Relaxed structures: amorphous SiO2/HfO2 with an oxide layer of 50% Be and 50% Ta

Each slab has the added oxide between SiO2 below and HfO2 above. Learned potentials melted, quenched and relaxed it. DFT then relaxed only its middle, for up to 12 steps.

A slab (Be4Hf24O110Si24Ta4), relaxed in r2SCAN:
166
Lattice="10.5 0 0 0 10.5 0 0 0 29" pbc="T T F"
O 4.412 6.795 5.37
O 7.144 5.593 5.471
O 6.762 8.245 5.509
O 9.366 8.758 5.518
O 7.743 0.365 5.704
O 1.712 7.989 5.7
O 1.966 5.513 5.906
Si 6.051 6.814 5.885
O 9.973 4.476 5.952
Si 2.872 6.86 6.09
Si 7.913 9.271 6.098
O 7.751 3.126 6.249
Si 8.308 4.665 6.275
Si 0.274 8.526 6.338
O 5.55 1.588 6.379
Si 7.18 1.645 6.579
Si 0.908 4.649 6.812
O 0.64 10.018 6.829
O 3.124 0.401 6.93
O 1.903 3.441 7.335
Si 4.538 0.977 7.497
O 5.881 6.712 7.497
O 10.245 7.582 7.537
O 8.402 5.485 7.672
O 3.268 7.054 7.668
O 7.734 9.245 7.747
Si 1.796 0.036 7.8
O 4.245 4.676 7.872
O 7.498 1.3 8.157
O 0.429 5.288 8.244
Si 3.195 3.532 8.347
Si 4.544 6.226 8.255
Si 9.655 6.299 8.322
O 5.365 10.351 8.348
O 4.045 2.17 8.455
O 1.057 1.199 8.695
Si 6.973 10.341 8.706
O 2.264 9.379 8.846
O 9.095 6.776 9.709
O 2.736 3.884 9.834
O 4.878 6.607 9.799
O 9.672 0.002 10.153
Si 0.506 0.933 10.27
O 7.163 10.091 10.254
Si 2.196 9.139 10.446
O 1.218 7.871 10.833
O 1.592 0.012 11.062
O 3.648 8.948 11.078
Si 8.497 9.974 11.15
Si 8.585 6.908 11.198
O 0.209 2.146 11.309
Si 3.178 4.342 11.298
Si 5.445 6.211 11.28
O 7.104 6.248 11.384
O 4.743 4.764 11.476
O 2.089 5.521 11.612
O 8.659 8.436 11.629
Si 1.05 6.694 11.931
O 9.909 6.181 12.002
O 3.018 3.1 12.31
O 8.484 0.321 12.504
O 8.949 3.692 12.541
O 4.816 7.143 12.465
Si 4.477 8.764 12.466
O 5.846 9.539 12.527
Si 10.175 2.713 12.77
Be 9.258 5.048 13.106
O 1.391 7.236 13.411
O 0.807 3.705 13.473
O 3.532 9.208 13.745
Si 2.377 3.429 13.763
Be 6.155 10.35 13.751
O 9.987 1.648 14.009
O 5.089 0.854 14.219
O 3.039 4.806 14.308
O 8.753 5.698 14.334
O 10.058 8.983 14.383
Ta 9.001 10.478 14.356
O 2.584 2.1 14.679
O 5.858 5.049 14.685
O 7.284 9.941 14.724
Ta 3.454 0.407 14.873
Ta 1.272 8.131 15.068
O 1.768 9.86 15.43
Ta 4.293 5.743 15.451
Hf 7.546 5.219 15.692
O 2.793 7.154 15.996
O 8.556 3.529 16.234
O 9.077 0.694 16.259
O 0.152 7.263 16.317
Be 9.467 2.241 16.373
O 5.386 7.089 16.409
O 7.957 7.165 16.528
O 3.956 0.259 16.651
O 4.043 4.496 16.741
Be 6.612 7.958 16.803
Si 9.38 7.215 17.314
O 10.179 2.44 17.766
O 6.846 9.206 17.808
O 6.969 4.964 17.861
Hf 8.446 0.042 18.096
O 1.77 5.455 18.149
O 9.511 5.764 18.093
O 9.461 8.658 18.095
O 1.774 8.969 18.114
Hf 2.925 7.204 18.175
O 7.498 1.906 18.251
O 2.388 2.008 18.284
Hf 8.595 3.748 18.35
Hf 3.166 0.009 18.457
Hf 3.16 3.939 18.482
O 4.221 8.647 18.795
O 4.19 5.852 19.049
O 9.967 0.298 19.427
O 4.87 3.422 19.387
O 4.812 0.463 19.532
Hf 0.713 2.043 19.532
Hf 6.019 5.354 19.573
Hf 5.963 9.043 19.642
Hf 6.149 1.939 19.726
Hf 0.455 5.599 19.735
Hf 0.453 8.924 19.698
O 9.977 3.768 19.865
O 6.763 7.209 20.012
O 7.31 0.094 20.092
O 1.915 0.207 20.132
O 1.986 7.253 20.061
O 7.312 3.738 20.15
O 1.992 3.759 20.159
O 9.976 7.262 20.162
O 0.821 1.97 21.773
O 6.067 1.971 21.797
O 0.82 5.469 21.773
O 6.067 5.471 21.796
O 0.82 8.969 21.773
O 6.066 8.97 21.797
O 3.349 1.963 21.982
O 8.594 1.972 21.98
O 3.348 5.465 21.979
O 8.594 5.47 21.981
O 3.349 8.966 21.982
O 8.592 8.971 21.983
Hf 2.235 0.215 22.261
Hf 7.479 0.221 22.278
Hf 2.235 3.714 22.258
Hf 7.479 3.72 22.279
Hf 2.234 7.216 22.258
Hf 7.479 7.219 22.278
Hf 4.815 1.964 23.38
Hf 10.072 1.969 23.36
Hf 4.814 5.465 23.378
Hf 10.072 5.468 23.36
Hf 4.815 8.964 23.38
Hf 10.07 8.969 23.36
O 0.862 0.219 23.728
O 0.865 3.716 23.728
O 0.864 7.22 23.727
O 3.666 0.214 23.801
O 6.11 0.218 23.752
O 8.923 0.222 23.795
O 3.667 3.715 23.796
O 6.11 3.718 23.754
O 8.925 3.721 23.796
O 3.667 7.214 23.796
O 6.11 7.216 23.753
O 8.925 7.219 23.795

A slab (Be4Hf24O110Si24Ta4), relaxed in r2SCAN:
166
Lattice="10.5 0 0 0 10.5 0 0 0 28" pbc="T T F"
O 4.008 6.889 5.015
O 1.86 5.415 5.141
O 0.987 2.714 5.153
O 1.375 8.033 5.199
O 0.278 0.039 5.346
O 5.607 4.732 5.385
O 6.736 7.254 5.4
Si 2.464 6.873 5.612
O 9.162 8.438 5.553
O 5.872 1.86 5.736
Si 5.41 6.345 5.709
Si 0.933 4.253 5.774
O 9.908 4.815 5.88
Si 0.179 8.973 5.852
Si 1.073 1.298 6.005
O 6.916 9.828 5.998
O 2.594 0.757 6.226
Si 6.163 3.413 6.202
O 7.766 3.491 6.221
Si 7.649 8.38 6.191
Si 6.219 0.589 6.733
Si 8.824 4.387 7.021
O 2.664 7.051 7.232
O 1.383 4.031 7.304
O 5.21 6.527 7.308
O 4.829 0.07 7.429
O 0.527 1.597 7.534
O 0.377 8.959 7.45
Si 3.307 0.58 7.681
O 5.564 3.476 7.703
O 8.032 5.595 7.7
O 7.292 1.156 7.845
O 7.77 8.082 7.801
Si 3.836 6.4 8.159
O 3.392 2.081 8.303
Si 0.557 3.048 8.283
O 9.531 3.603 8.261
O 3.46 4.846 8.281
Si 4.21 3.451 8.567
Si 8.23 6.834 8.639
O 2.446 10.055 8.643
O 9.818 6.796 8.793
Si 1.019 9.398 8.866
Si 7.437 0.732 9.487
O 4.035 7.248 9.505
O 1.376 8.027 9.649
O 1.028 3.022 9.821
O 0.082 10.272 9.779
O 7.835 9.69 10.024
Si 0.247 7.014 10.058
O 7.564 7.056 10.097
O 6.045 1.138 10.229
O 8.659 1.582 10.179
O 4.622 3.36 10.158
O 0.954 5.619 10.356
Be 10.036 0.842 10.607
Si 8.169 8.352 10.897
Si 0.775 4.14 10.981
Si 5.62 2.482 11.091
Si 3.914 7.61 11.085
O 9.74 7.718 11.21
O 7.019 3.254 11.38
O 9.794 4.117 11.612
O 5.378 8.058 11.641
O 2.944 8.731 11.592
O 3.669 6.137 11.763
O 10.237 1.483 11.985
Ta 8.726 2.564 12.069
O 1.974 4.038 12.061
O 7.695 8.48 12.441
Be 2.216 9.706 12.47
O 5.048 2.148 12.603
Si 2.604 5.408 12.675
O 6.561 6.086 12.932
O 1.335 6.428 12.886
Si 6.301 7.727 12.889
O 0.727 9.259 12.855
O 2.763 0.45 13.163
O 7.726 1.273 13.191
Ta 0.11 7.671 13.439
Be 3.914 1.432 13.565
O 8.299 3.635 13.822
O 9.008 6.549 13.947
Be 1.813 1.229 14.092
O 3.216 5.046 14.11
Ta 6.52 2.131 14.337
Ta 7.627 5.354 14.255
O 2.819 2.445 14.447
O 5.87 8.071 14.392
O 5.059 0.989 14.801
O 5.967 3.98 14.79
O 0.633 0.887 14.94
Si 2.548 3.91 15.07
O 0.648 7.81 15.185
O 0.998 4.229 15.371
O 7.113 5.955 16.024
O 7.128 1.828 16.082
Hf 5.802 7.893 16.375
O 3.317 4.147 16.499
O 6.815 9.62 16.594
Hf 0.087 0.794 16.727
Hf 5.468 4.437 16.72
O 4.293 9.314 16.723
O 9.381 9.536 16.737
O 9.456 2.578 16.828
O 4.611 6.276 16.833
Hf 5.444 0.601 16.879
O 9.848 5.986 17.009
Hf 0.183 7.99 17.093
O 4.904 2.515 17.197
Hf 0.301 4.067 17.234
O 1.452 2.174 17.448
O 1.301 9.815 17.502
O 1.891 7.448 17.945
O 7.04 4.248 18.008
O 7.037 7.616 18.069
Hf 8.251 5.976 18.245
Hf 8.059 2.415 18.277
Hf 3.159 2.732 18.268
Hf 3.192 5.992 18.328
Hf 3.038 9.306 18.304
Hf 8.045 9.544 18.258
O 6.813 0.779 18.487
O 1.782 4.489 18.517
O 3.913 0.695 18.602
O 9.386 0.769 18.737
O 9.412 4.201 18.831
O 4.403 4.371 18.817
O 9.457 7.834 18.786
O 4.223 7.745 18.892
O 3.043 2.517 20.433
O 8.293 2.521 20.422
O 3.043 6.016 20.433
O 8.297 6.022 20.419
O 3.039 9.524 20.434
O 8.293 9.531 20.419
O 0.325 2.522 20.625
O 5.571 2.519 20.627
O 0.325 6.019 20.621
O 5.571 6.022 20.619
O 0.322 9.523 20.626
O 5.569 9.522 20.62
Hf 4.454 0.77 20.916
Hf 9.708 0.773 20.907
Hf 4.457 4.269 20.913
Hf 9.71 4.269 20.904
Hf 4.456 7.771 20.914
Hf 9.712 7.771 20.902
Hf 1.794 2.518 22.019
Hf 7.048 2.519 22.01
Hf 1.793 6.016 22.017
Hf 7.047 6.022 22.004
Hf 1.792 9.52 22.02
Hf 7.046 9.522 22.005
O 0.647 0.771 22.44
O 3.09 0.769 22.395
O 5.901 0.768 22.438
O 8.342 0.773 22.382
O 0.646 4.271 22.44
O 3.091 4.266 22.389
O 5.901 4.274 22.435
O 8.341 4.272 22.375
O 0.649 7.768 22.435
O 3.091 7.769 22.39
O 5.902 7.772 22.433
O 8.344 7.774 22.372

A slab (Be4Hf24O110Si24Ta4), relaxed in r2SCAN:
166
Lattice="10.5 0 0 0 10.5 0 0 0 29" pbc="T T F"
O 7.545 0.778 5.371
O 10.329 0.141 5.487
O 1.851 8.677 5.599
O 4.796 1.503 5.715
O 2.401 5.958 5.817
O 2.276 0.732 5.865
O 6.737 3.185 5.883
Si 8.825 0.057 6.1
Si 6.364 1.635 6.128
O 4.416 7.71 6.101
O 8.548 8.969 6.095
Si 1.202 10.078 6.193
O 6.147 5.694 6.295
Si 2.773 7.508 6.253
O 2.776 3.269 6.375
Si 3.366 1.736 6.482
O 0.393 4.509 6.831
Si 2.027 4.667 6.785
Si 6.69 4.343 6.996
O 9.346 6.672 7.036
Si 5.548 6.995 7.057
Si 8.456 7.984 7.361
O 8.212 4.478 7.539
O 8.913 0.657 7.632
Si 9.656 5.201 7.647
O 6.854 7.806 7.569
O 6.475 1.238 7.711
O 0.888 9.844 7.783
O 2.497 7.604 7.852
O 3.584 1.217 7.998
O 5.593 3.934 8.138
O 2.55 5.073 8.273
O 4.798 6.534 8.417
Si 7.773 1.135 8.694
O 9.142 8.653 8.665
Si 3.217 6.475 8.763
Si 0.05 9.358 9.085
O 10.115 5.268 9.194
O 7.662 2.66 9.303
Si 6.141 3.302 9.522
Si 3.689 1.437 9.599
O 0.965 8.302 9.932
O 7.468 0.287 10.029
O 5.016 2.265 10.006
O 10.221 0.091 10.073
O 2.346 2.151 10.137
O 3.852 0.073 10.447
O 3.181 6.479 10.356
O 6.33 4.387 10.701
Si 10.123 5.044 10.807
O 0.614 3.814 11.059
Si 1.516 2.565 11.456
O 8.746 4.603 11.533
O 0.085 6.413 11.534
Si 0.892 7.816 11.493
O 4.655 8.427 11.502
Si 7.353 0.746 11.606
Si 10.208 0.049 11.707
Si 3.735 7.114 11.759
Si 4.527 9.988 11.797
Si 7.333 3.937 11.903
O 7.34 2.325 11.991
O 0.642 1.33 12.064
O 5.983 0.108 12.158
O 0.113 9.058 12.19
O 8.709 0.208 12.296
O 2.281 7.642 12.322
O 2.528 3.061 12.62
O 4.629 6.164 12.659
Be 6.098 6.091 13.014
O 3.579 10.285 13.105
O 6.718 4.541 13.29
O 7.264 7.045 13.334
Si 2.46 3.403 14.19
O 1.06 10.263 14.224
O 1.101 4.149 14.635
O 3.795 4.11 14.784
Be 6.867 4.342 14.84
Ta 2.819 10.442 14.835
O 2.685 1.949 14.99
O 9.221 1.278 15.08
Hf 7.928 7.34 15.059
O 9.408 8.774 15.347
O 4.719 0.675 15.473
O 6.477 8.601 15.502
O 6.596 2.94 15.554
O 7.251 5.52 15.731
Ta 10.278 10.347 15.662
O 2.031 6.435 15.764
O 3.539 8.92 15.752
Hf 4.6 2.683 15.9
O 9.637 5.959 16.121
Ta 0.805 5.14 16.293
O 1.569 0.039 16.625
Hf 8.095 1.91 16.595
Ta 5.442 9.727 16.556
Be 8.369 5.21 16.858
O 6.965 0.257 17.099
O 1.06 3.472 17.224
O 8.715 3.676 17.184
Hf 3.151 7.203 17.195
O 4.321 5.616 17.44
O 9.708 0.435 17.489
O 4.98 8.203 17.64
O 4.295 2.713 17.775
O 4.424 0.067 18.2
O 1.402 5.719 18.228
O 1.472 8.367 18.153
O 8.254 8.567 18.244
O 8.082 5.656 18.366
Be 3.748 1.464 18.465
Hf 1.284 10.344 18.694
O 7.9 1.891 18.767
O 2.226 1.643 18.999
Hf 8.262 10.389 19.014
Hf 1.473 3.587 19.148
Hf 8.236 3.781 19.271
Hf 4.783 5.465 19.324
O 3.427 7.119 19.407
Hf 4.703 8.882 19.531
Hf 8.025 7.217 19.583
Hf 1.278 7.148 19.734
O 6.004 7.058 19.749
O 10.127 4.042 19.877
O 6.426 4.375 19.95
O 10.105 10.075 19.888
O 3.041 4.517 19.967
O 2.818 9.66 19.984
O 6.528 9.784 19.962
O 9.935 6.867 20.076
O 1.238 3.13 21.593
O 4.739 3.13 21.59
O 8.242 3.132 21.588
O 1.231 8.381 21.585
O 4.74 8.38 21.585
O 8.251 8.382 21.585
O 1.238 0.408 21.78
O 4.74 0.405 21.781
O 8.242 0.408 21.777
O 1.237 5.656 21.781
O 4.738 5.655 21.782
O 8.239 5.657 21.777
Hf 2.986 4.54 22.075
Hf 6.489 4.541 22.072
Hf 9.987 4.539 22.073
Hf 2.987 9.794 22.069
Hf 6.492 9.793 22.067
Hf 9.99 9.789 22.071
Hf 1.238 1.874 23.175
Hf 4.74 1.877 23.172
Hf 8.242 1.875 23.171
Hf 1.236 7.128 23.17
Hf 4.739 7.127 23.169
Hf 8.241 7.127 23.168
O 2.989 3.17 23.548
O 6.491 3.169 23.543
O 9.985 3.167 23.547
O 2.985 8.42 23.537
O 6.492 8.42 23.537
O 9.99 8.419 23.548
O 2.989 0.728 23.596
O 6.49 0.728 23.595
O 9.989 0.724 23.598
O 2.987 5.981 23.597
O 6.489 5.979 23.596
O 9.986 5.976 23.598

A slab (Be4Hf24O110Si24Ta4), relaxed in r2SCAN:
166
Lattice="10.5 0 0 0 10.5 0 0 0 28" pbc="T T F"
O 6.318 6.711 5.029
O 3.939 5.173 5.052
O 8.316 8.392 5.208
O 9.181 1.003 5.349
O 1.421 1.264 5.283
O 1.202 4.577 5.348
O 3.978 0.631 5.484
O 8.992 4.563 5.546
O 5.67 9.144 5.516
O 0.269 9.429 5.484
O 10.44 6.802 5.555
O 6.534 1.057 5.708
Si 5.37 5.598 5.721
Si 6.825 8.054 5.791
Si 0.126 0.5 5.867
O 6.305 4.277 5.877
Si 2.709 4.539 5.94
Si 9.786 8.22 5.914
Si 10.389 5.257 6.029
Si 5.329 0.082 6.159
Si 2.78 1.459 6.152
O 3.137 3.019 6.237
Si 7.97 1.132 6.431
Si 7.769 4.099 6.536
O 8.038 2.604 7.066
O 4.993 6.322 7.122
O 2.613 5.385 7.324
O 7.034 8.044 7.42
O 0.086 0.824 7.479
O 9.595 8.329 7.53
O 8.042 10.459 7.543
O 2.591 0.856 7.653
O 10.423 5.112 7.663
O 5.168 0.045 7.782
O 7.86 4.992 7.886
Si 8.206 8.943 8.108
Si 3.793 6.082 8.165
O 3.222 7.61 8.415
Si 1.27 0.757 8.58
Si 9.235 4.966 8.755
O 1.419 9.685 9.106
Si 4.777 0.121 9.301
O 4.214 5.235 9.422
Si 2.529 8.56 9.54
O 9.324 3.576 9.562
O 8.019 8.976 9.693
O 1.338 1.815 9.785
O 9.017 6.161 9.81
O 3.82 9.583 9.943
O 5.482 1.165 10.196
O 6.399 5.977 10.667
O 2.101 7.561 10.692
O 1.428 4.363 10.755
Si 5.013 5.152 10.835
O 5.427 3.605 10.965
O 7.696 2.18 11.11
Si 8.935 3.219 11.106
Si 7.967 5.999 11.065
Si 1.308 2.771 11.174
Si 8.298 8.861 11.298
Si 6.096 2.21 11.359
O 9.836 9.229 11.581
O 10.267 2.588 11.753
O 8.376 4.606 11.794
O 3.986 5.679 11.946
Hf 1.984 5.898 11.862
O 8.185 7.348 11.876
O 7.133 9.735 12.005
O 2.435 2.377 12.252
O 5.716 1.847 12.844
O 1.592 9.476 12.801
O 4.585 9.471 12.778
O 0.578 7.045 12.854
Si 0.189 8.633 12.856
Si 6.154 9.379 13.281
Be 2.882 3.224 13.506
O 1.91 4.553 13.495
O 6.402 7.922 13.826
Ta 3.091 9.534 13.941
O 9.841 9.118 14.157
O 9.525 4.358 14.34
O 6.42 10.45 14.501
O 3.921 3.053 14.697
Hf 5.595 1.947 14.83
Be 8.075 4.654 14.789
O 3.767 0.492 14.866
Ta 0.716 4.811 15.016
Be 7.265 7.559 14.969
O 7.834 6.144 15.245
O 3.506 8.273 15.203
O 7.19 3.326 15.252
O 1.722 6.305 15.575
O 1.528 9.946 15.596
O 1.467 3.468 16.015
Hf 10.121 9.804 15.971
Be 6.812 9.931 15.984
O 7.785 8.62 16.099
O 7.15 0.993 16.634
O 9.787 1.365 16.715
O 9.946 5.135 16.755
Hf 3.273 6.791 16.758
O 5.345 7.194 16.84
Hf 3.385 10.213 16.806
O 4.717 1.638 16.871
O 4.097 4.894 16.917
O 10.194 7.992 16.853
O 5.474 9.694 16.902
Hf 8.163 2.791 17.064
Hf 3.223 3.052 17.116
Hf 8.5 6.651 17.102
O 2.27 1.17 17.511
O 7.399 4.803 17.558
O 2.625 8.558 17.702
Ta 5.967 0.887 18.347
O 1.832 6.267 18.255
Hf 0.501 1.543 18.357
Hf 5.566 4.993 18.378
Ta 5.764 8.286 18.378
Hf 0.464 4.833 18.461
Hf 0.796 8.087 18.509
O 0.108 10.043 18.48
O 6.936 2.515 18.587
O 1.727 3.295 18.579
O 7.192 7.141 18.628
O 9.608 3.11 18.753
O 4.408 3.32 18.858
O 9.778 6.594 18.927
O 6.993 9.915 18.863
O 4.34 10.217 18.899
O 4.467 6.725 18.959
O 0.306 1.368 20.526
O 5.557 1.369 20.528
O 0.307 4.877 20.524
O 5.557 4.874 20.528
O 0.308 8.375 20.525
O 5.557 8.374 20.528
O 3.029 1.378 20.722
O 8.279 1.379 20.722
O 3.03 4.877 20.723
O 8.278 4.878 20.72
O 3.029 8.377 20.721
O 8.281 8.376 20.721
Hf 4.144 3.128 21.014
Hf 9.392 3.129 21.011
Hf 4.144 6.629 21.011
Hf 9.395 6.627 21.009
Hf 4.145 10.127 21.011
Hf 9.395 10.128 21.009
Hf 1.559 1.375 22.11
Hf 6.809 1.375 22.112
Hf 1.558 4.876 22.11
Hf 6.809 4.877 22.113
Hf 1.559 8.376 22.11
Hf 6.811 8.376 22.112
O 0.266 3.129 22.48
O 2.706 3.126 22.538
O 5.516 3.126 22.486
O 7.957 3.128 22.538
O 0.265 6.629 22.482
O 2.706 6.626 22.536
O 5.516 6.63 22.484
O 7.958 6.625 22.536
O 0.265 10.127 22.482
O 2.706 10.127 22.535
O 5.517 10.128 22.484
O 7.957 10.126 22.534

A slab (Be4Hf24O110Si24Ta4), relaxed in r2SCAN:
166
Lattice="10.5 0 0 0 10.5 0 0 0 29" pbc="T T F"
O 1.486 5.811 5.299
O 1.448 0.438 5.593
O 2.027 2.975 5.555
O 0.643 8.482 5.656
O 9.312 0.175 5.974
O 3.98 1.221 5.971
Si 1.259 4.335 6.013
O 6.756 0.891 6.136
O 10.128 4.132 6.052
Si 1.515 7.2 6.208
O 5.111 9.277 6.217
Si 0.287 9.986 6.215
Si 2.407 1.551 6.289
O 3.102 7.544 6.422
Si 5.26 0.381 6.541
Si 8.188 0.898 6.948
Si 4.492 8.036 7.1
O 7.865 5.227 7.229
O 8.543 2.497 7.275
Si 9.067 4.085 7.307
O 5.612 6.841 7.296
O 1.867 4.511 7.516
O 0.76 6.857 7.614
O 0.387 9.993 7.838
O 2.063 1.444 7.919
O 5.217 0.581 8.142
Si 6.961 6.324 8.094
O 8.077 10.421 8.293
Si 0.943 5.465 8.436
O 7.754 7.709 8.527
O 10.018 4.666 8.559
O 4.125 8.691 8.557
Si 0.948 0.635 8.839
O 6.34 5.351 9.233
Si 4.861 9.972 9.25
Si 7.727 9.179 9.286
O 10.487 1.775 9.528
O 1.691 5.562 9.818
O 6.237 9.382 9.879
O 1.475 10.129 10.038
O 4.817 3.177 10.207
O 4.165 0.48 10.294
Si 5.426 4.702 10.395
O 8.758 9.286 10.538
O 4.211 5.739 10.653
Si 9.969 2.302 11.008
Si 2.663 6.05 10.992
Si 4.421 1.853 11.102
O 8.518 3.054 11.113
O 2.445 7.651 11.079
Si 1.85 9.149 11.307
O 6.451 4.616 11.621
O 0.437 3.414 11.668
O 9.888 0.897 11.833
Si 9.467 9.837 11.882
O 3.055 2.141 11.977
O 0.198 6.223 12.027
O 0.34 8.89 12.084
O 5.544 1.55 12.246
O 2.86 9.899 12.233
Si 7.732 3.912 12.266
O 2.362 4.975 12.256
Si 0.664 4.793 12.554
Be 2.612 0.791 12.715
Be 3.109 3.546 12.917
O 8.545 5.107 12.99
Be 0.298 7.375 13.031
O 8.582 9.626 13.218
O 4.618 3.725 13.415
O 7.271 2.96 13.493
Si 5.719 2.503 13.567
O 6.874 6.864 13.88
O 1.814 0.746 13.978
O 1.541 7.362 14.034
O 0.249 4.54 14.076
O 9.438 7.406 14.125
Si 8.322 6.152 14.192
O 2.378 3.355 14.297
Be 0.882 3.347 14.745
Si 8.998 8.984 14.662
O 5.314 2.01 15.044
O 4.317 7.525 15.01
O 10.281 9.738 15.27
Hf 3.931 3.402 15.527
Ta 5.94 6.712 15.53
Ta 2.5 7.345 15.54
Ta 1.146 0.623 15.628
O 0.201 2.192 15.568
O 5.299 5.06 15.704
O 8.023 5.708 15.738
O 7.831 8.865 15.757
O 2.651 5.48 16.14
O 2.383 9.154 16.119
O 2.771 1.819 16.256
O 6.43 7.181 17.37
O 1.374 7.128 17.562
O 1.319 0.321 17.734
O 6.655 0.347 17.728
O 3.963 3.735 17.728
O 6.709 3.68 17.714
O 9.13 0.297 17.764
O 9.191 3.742 17.801
O 3.778 7.264 17.83
O 9.011 7.28 17.842
Hf 7.886 9.111 17.826
O 1.518 3.831 17.926
Hf 7.95 5.413 17.892
O 3.837 0.23 18.069
Hf 7.842 2.009 18.122
Ta 2.533 5.5 18.131
Hf 2.629 2.002 18.238
Hf 2.631 9.085 18.17
Hf 5.263 7.25 19.247
Hf 5.359 0.227 19.319
Hf 10.442 0.263 19.299
Hf 0.004 3.768 19.317
Hf 5.349 3.755 19.264
Hf 10.415 7.294 19.26
O 6.435 8.905 19.305
O 6.435 5.56 19.371
O 1.169 5.617 19.535
O 1.12 8.99 19.483
O 1.099 1.992 19.602
O 6.455 2.017 19.603
O 9.106 2.014 19.748
O 3.849 5.46 19.657
O 9.143 5.5 19.697
O 9.108 9.054 19.702
O 3.958 2.101 19.788
O 3.942 8.928 19.804
O 5.04 0.26 21.421
O 10.286 0.27 21.41
O 5.043 3.763 21.419
O 10.288 3.767 21.413
O 5.044 7.255 21.424
O 10.291 7.264 21.414
O 2.513 0.255 21.605
O 7.759 0.27 21.613
O 2.513 3.755 21.607
O 7.761 3.772 21.618
O 2.517 7.254 21.612
O 7.761 7.267 21.617
Hf 3.629 2.007 21.899
Hf 8.875 2.019 21.898
Hf 3.631 5.503 21.902
Hf 8.877 5.519 21.902
Hf 3.629 9.006 21.904
Hf 8.874 9.019 21.896
Hf 1.039 0.258 22.994
Hf 6.291 0.265 23.007
Hf 1.04 3.755 22.997
Hf 6.29 3.765 23.009
Hf 1.042 7.256 22.998
Hf 6.292 7.262 23.011
O 2.188 2.004 23.42
O 4.996 2.014 23.376
O 7.439 2.016 23.429
O 10.247 2.015 23.37
O 2.186 5.502 23.421
O 4.993 5.507 23.384
O 7.439 5.519 23.435
O 10.245 5.513 23.375
O 2.184 9.005 23.421
O 4.993 9.012 23.383
O 7.436 9.016 23.426
O 10.244 9.019 23.368
